Relaxed structures: Pnnm RuP2(010) on P42/nmc ZrO2(100)

5 cells of RuP2(010) on 4 of ZrO2(100), with [100] along [001]; the film is strained by +1.9% and −0.4% in the plane and −0.3% along its normal. The learned potential PET-MAD placed the film on the substrate, for up to three pairs of terminations. DFT then relaxed up to 6 Å on each side of the interface, with the rest of the substrate held and the rest of the film rigid, and the same atoms of each slab alone.

The interface (88 O, 80 P, 40 Ru and 44 Zr atoms), relaxed in r2SCAN+rVV10:
252
Lattice="0 5.2012 0 -14.3834 0 0 0 0 56" pbc="T T F"
O -12.586 0.977 7.157
O -8.991 0.977 7.157
O -5.395 0.977 7.157
O -1.799 0.977 7.157
O -12.586 3.428 7.212
O -8.99 3.428 7.212
O -5.395 3.428 7.212
O -1.799 3.428 7.212
Zr -10.788 2.107 7.496
Zr -7.192 2.107 7.496
Zr -3.596 2.107 7.496
Zr 0 2.107 7.496
Zr -12.585 4.759 8.762
Zr -8.989 4.759 8.762
Zr -5.393 4.759 8.762
Zr -1.797 4.759 8.762
O -14.382 0.749 9.016
O -10.786 0.749 9.016
O -7.19 0.749 9.016
O -3.594 0.749 9.016
O -10.789 3.389 9.049
O -7.193 3.389 9.049
O -3.597 3.389 9.049
O -0.001 3.389 9.049
O -12.588 4.185 10.826
O -8.992 4.185 10.826
O -5.396 4.185 10.826
O -1.8 4.185 10.826
O -12.585 1.598 10.98
O -8.989 1.598 10.98
O -5.393 1.598 10.98
O -1.797 1.598 10.98
Zr -14.381 2.546 10.983
Zr -10.785 2.546 10.983
Zr -7.189 2.546 10.983
Zr -3.593 2.546 10.983
Zr -12.585 0 12.668
Zr -8.99 0 12.668
Zr -5.394 0 12.668
Zr -1.798 0 12.668
O -10.787 1.041 12.668
O -7.192 1.041 12.668
O -3.596 1.041 12.668
O 0 1.041 12.668
O -10.787 3.642 12.668
O -7.192 3.642 12.668
O -3.596 3.642 12.668
O 0 3.642 12.668
O -12.585 1.559 14.466
O -8.99 1.559 14.466
O -5.394 1.559 14.466
O -1.798 1.559 14.466
Zr -10.787 2.601 14.466
Zr -7.192 2.601 14.466
Zr -3.596 2.601 14.466
Zr 0 2.601 14.466
O -12.585 4.16 14.466
O -8.99 4.16 14.466
O -5.394 4.16 14.466
O -1.798 4.16 14.466
Zr -12.585 0 16.263
Zr -8.99 0 16.263
Zr -5.394 0 16.263
Zr -1.798 0 16.263
O -10.787 1.041 16.263
O -7.192 1.041 16.263
O -3.596 1.041 16.263
O 0 1.041 16.263
O -10.787 3.642 16.263
O -7.192 3.642 16.263
O -3.596 3.642 16.263
O 0 3.642 16.263
O -12.585 1.559 18.061
O -8.99 1.559 18.061
O -5.394 1.559 18.061
O -1.798 1.559 18.061
Zr -10.787 2.601 18.061
Zr -7.192 2.601 18.061
Zr -3.596 2.601 18.061
Zr 0 2.601 18.061
O -12.585 4.16 18.061
O -8.99 4.16 18.061
O -5.394 4.16 18.061
O -1.798 4.16 18.061
Zr -12.585 0 19.859
Zr -8.99 0 19.859
Zr -5.394 0 19.859
Zr -1.798 0 19.859
O -10.787 1.041 19.859
O -7.192 1.041 19.859
O -3.596 1.041 19.859
O 0 1.041 19.859
O -10.787 3.642 19.859
O -7.192 3.642 19.859
O -3.596 3.642 19.859
O 0 3.642 19.859
O -8.99 1.591 21.592
Zr -3.572 2.586 21.633
Zr -0.021 2.585 21.632
O -1.798 4.11 21.601
O -12.623 4.165 21.625
O -5.357 4.166 21.625
O -12.579 1.538 21.668
O -5.4 1.541 21.672
O -1.797 1.498 21.691
Zr -10.824 2.592 21.666
Zr -7.158 2.596 21.666
O -8.989 4.136 21.724
O -14.322 0.943 23.404
O -3.653 0.947 23.402
O -10.724 1.011 23.382
O -7.253 1.029 23.378
O -3.489 3.591 23.442
O -0.108 3.587 23.443
Zr -8.983 0.014 23.454
Zr -1.797 5.07 23.48
Zr -12.552 5.165 23.476
Zr -5.426 5.177 23.468
O -11.266 3.536 23.565
O -6.731 3.56 23.562
O -8.995 3.539 24.535
O -1.798 1.469 24.8
Zr -14.351 2.274 25.112
Zr -3.626 2.279 25.111
O -12.45 1.453 25.174
O -5.528 1.462 25.163
Zr -10.65 2.486 25.244
Zr -7.329 2.496 25.241
O -8.985 1.236 25.394
O -1.801 3.996 25.539
O -13.232 4.083 25.576
O -4.753 4.086 25.574
P -10.515 4.508 27.014
P -7.467 4.51 27.015
P -1.801 4.674 27.029
P -13.353 4.641 27.081
P -4.632 4.643 27.079
Ru -8.99 1.033 27.629
Ru -11.989 1.118 27.7
Ru -5.995 1.119 27.703
Ru -3.243 1.145 27.707
Ru -0.358 1.144 27.707
P -13.342 2.884 28.42
P -10.442 2.854 28.399
P -7.542 2.854 28.4
P -4.641 2.886 28.419
P -1.8 2.897 28.396
P -8.992 0.334 29.826
P -11.872 0.345 29.867
P -6.111 0.345 29.868
P -3.223 0.322 29.899
P -0.376 0.321 29.899
Ru -13.301 3.788 30.593
Ru -10.419 3.772 30.592
Ru -7.564 3.773 30.592
Ru -4.682 3.79 30.593
Ru -1.8 3.759 30.618
P -11.869 2.046 31.337
P -8.992 2.035 31.33
P -6.114 2.047 31.338
P -3.248 2.029 31.356
P -0.353 2.028 31.356
P -13.307 4.611 32.789
P -10.43 4.611 32.789
P -7.553 4.611 32.789
P -4.677 4.611 32.789
P -1.8 4.611 32.789
Ru -11.868 1.163 33.528
Ru -8.992 1.163 33.528
Ru -6.115 1.163 33.528
Ru -3.239 1.163 33.528
Ru -0.362 1.163 33.528
P -13.307 2.915 34.266
P -10.43 2.915 34.266
P -7.553 2.915 34.266
P -4.677 2.915 34.266
P -1.8 2.915 34.266
P -11.868 0.315 35.726
P -8.992 0.315 35.726
P -6.115 0.315 35.726
P -3.238 0.315 35.726
P -0.362 0.315 35.726
Ru -13.307 3.763 36.465
Ru -10.43 3.763 36.465
Ru -7.553 3.763 36.465
Ru -4.677 3.763 36.465
Ru -1.8 3.763 36.465
P -11.868 2.011 37.203
P -8.992 2.011 37.203
P -6.115 2.011 37.203
P -3.238 2.011 37.203
P -0.362 2.011 37.203
P -13.307 4.611 38.662
P -10.43 4.611 38.662
P -7.553 4.611 38.662
P -4.677 4.611 38.662
P -1.8 4.611 38.662
Ru -11.868 1.163 39.401
Ru -8.992 1.163 39.401
Ru -6.115 1.163 39.401
Ru -3.239 1.163 39.401
Ru -0.362 1.163 39.401
P -13.307 2.915 40.139
P -10.43 2.915 40.139
P -7.553 2.915 40.139
P -4.677 2.915 40.139
P -1.8 2.915 40.139
P -11.868 0.315 41.599
P -8.992 0.315 41.599
P -6.115 0.315 41.599
P -3.238 0.315 41.599
P -0.362 0.315 41.599
Ru -13.307 3.763 42.338
Ru -10.43 3.763 42.338
Ru -7.553 3.763 42.338
Ru -4.677 3.763 42.338
Ru -1.8 3.763 42.338
P -11.868 2.011 43.076
P -8.992 2.011 43.076
P -6.115 2.011 43.076
P -3.238 2.011 43.076
P -0.362 2.011 43.076
P -13.304 4.624 44.538
P -10.427 4.624 44.538
P -7.551 4.624 44.538
P -4.674 4.624 44.538
P -1.797 4.624 44.538
Ru -11.866 1.16 45.253
Ru -8.99 1.16 45.253
Ru -6.113 1.16 45.253
Ru -3.236 1.16 45.253
Ru -0.36 1.16 45.253
P -13.305 2.909 46.005
P -10.428 2.909 46.005
P -7.551 2.909 46.005
P -4.675 2.909 46.005
P -1.798 2.909 46.005
P -11.868 0.284 47.467
P -8.991 0.284 47.467
P -6.114 0.284 47.467
P -3.238 0.284 47.467
P -0.361 0.284 47.467
Ru -13.308 3.719 48.098
Ru -10.432 3.719 48.098
Ru -7.555 3.719 48.098
Ru -4.678 3.719 48.098
Ru -1.802 3.719 48.098
P -11.868 2.007 48.878
P -8.992 2.007 48.878
P -6.115 2.007 48.878
P -3.239 2.007 48.878
P -0.362 2.007 48.878

The strained slab of Pnnm RuP2(010) alone (80 P and 40 Ru atoms), relaxed in r2SCAN+rVV10:
120
Lattice="0 5.2012 0 -14.3834 0 0 0 0 35.84" pbc="T T F"
P -13.307 4.617 6.892
P -10.431 4.617 6.893
P -7.554 4.617 6.893
P -4.677 4.617 6.893
P -1.8 4.617 6.893
Ru -11.869 1.107 7.789
Ru -8.992 1.107 7.789
Ru -6.115 1.107 7.789
Ru -3.239 1.107 7.789
Ru -0.362 1.107 7.789
P -13.307 2.93 8.37
P -10.431 2.93 8.37
P -7.554 2.93 8.37
P -4.677 2.93 8.37
P -1.8 2.93 8.37
P -11.869 0.329 9.851
P -8.992 0.329 9.851
P -6.115 0.329 9.851
P -3.239 0.329 9.851
P -0.362 0.329 9.851
Ru -13.307 3.778 10.597
Ru -10.43 3.778 10.597
Ru -7.554 3.778 10.596
Ru -4.677 3.778 10.596
Ru -1.8 3.778 10.597
P -11.869 2.043 11.326
P -8.992 2.043 11.326
P -6.115 2.043 11.326
P -3.239 2.043 11.326
P -0.362 2.043 11.326
P -13.307 4.621 12.781
P -10.43 4.621 12.781
P -7.553 4.621 12.781
P -4.677 4.621 12.781
P -1.8 4.621 12.781
Ru -11.868 1.173 13.52
Ru -8.992 1.173 13.52
Ru -6.115 1.173 13.52
Ru -3.238 1.173 13.52
Ru -0.362 1.173 13.52
P -13.306 2.925 14.258
P -10.43 2.925 14.258
P -7.553 2.925 14.258
P -4.676 2.925 14.258
P -1.8 2.925 14.258
P -11.868 0.325 15.718
P -8.991 0.325 15.718
P -6.115 0.325 15.718
P -3.238 0.325 15.718
P -0.361 0.325 15.718
Ru -13.306 3.773 16.457
Ru -10.43 3.773 16.457
Ru -7.553 3.773 16.457
Ru -4.676 3.773 16.457
Ru -1.8 3.773 16.457
P -11.868 2.021 17.195
P -8.992 2.021 17.195
P -6.115 2.021 17.195
P -3.238 2.021 17.195
P -0.362 2.021 17.195
P -13.307 4.621 18.655
P -10.43 4.621 18.655
P -7.553 4.621 18.655
P -4.677 4.621 18.655
P -1.8 4.621 18.655
Ru -11.868 1.173 19.394
Ru -8.992 1.173 19.394
Ru -6.115 1.173 19.394
Ru -3.238 1.173 19.394
Ru -0.362 1.173 19.394
P -13.306 2.925 20.132
P -10.43 2.925 20.132
P -7.553 2.925 20.132
P -4.676 2.925 20.132
P -1.8 2.925 20.132
P -11.868 0.325 21.592
P -8.991 0.325 21.592
P -6.115 0.325 21.592
P -3.238 0.325 21.592
P -0.361 0.325 21.592
Ru -13.306 3.773 22.33
Ru -10.43 3.773 22.33
Ru -7.553 3.773 22.33
Ru -4.676 3.773 22.33
Ru -1.8 3.773 22.33
P -11.868 2.021 23.069
P -8.992 2.021 23.069
P -6.115 2.021 23.069
P -3.238 2.021 23.069
P -0.362 2.021 23.069
P -13.304 4.634 24.531
P -10.427 4.634 24.531
P -7.55 4.634 24.531
P -4.674 4.634 24.531
P -1.797 4.634 24.531
Ru -11.866 1.17 25.245
Ru -8.989 1.17 25.245
Ru -6.113 1.17 25.245
Ru -3.236 1.17 25.245
Ru -0.359 1.17 25.245
P -13.305 2.919 25.997
P -10.428 2.919 25.997
P -7.551 2.919 25.997
P -4.675 2.919 25.997
P -1.798 2.919 25.997
P -11.868 0.294 27.459
P -8.991 0.294 27.459
P -6.114 0.294 27.459
P -3.238 0.294 27.459
P -0.361 0.294 27.459
Ru -13.308 3.729 28.09
Ru -10.431 3.729 28.09
Ru -7.555 3.729 28.09
Ru -4.678 3.729 28.09
Ru -1.802 3.729 28.09
P -11.868 2.017 28.871
P -8.992 2.017 28.871
P -6.115 2.017 28.871
P -3.238 2.017 28.871
P -0.362 2.017 28.871
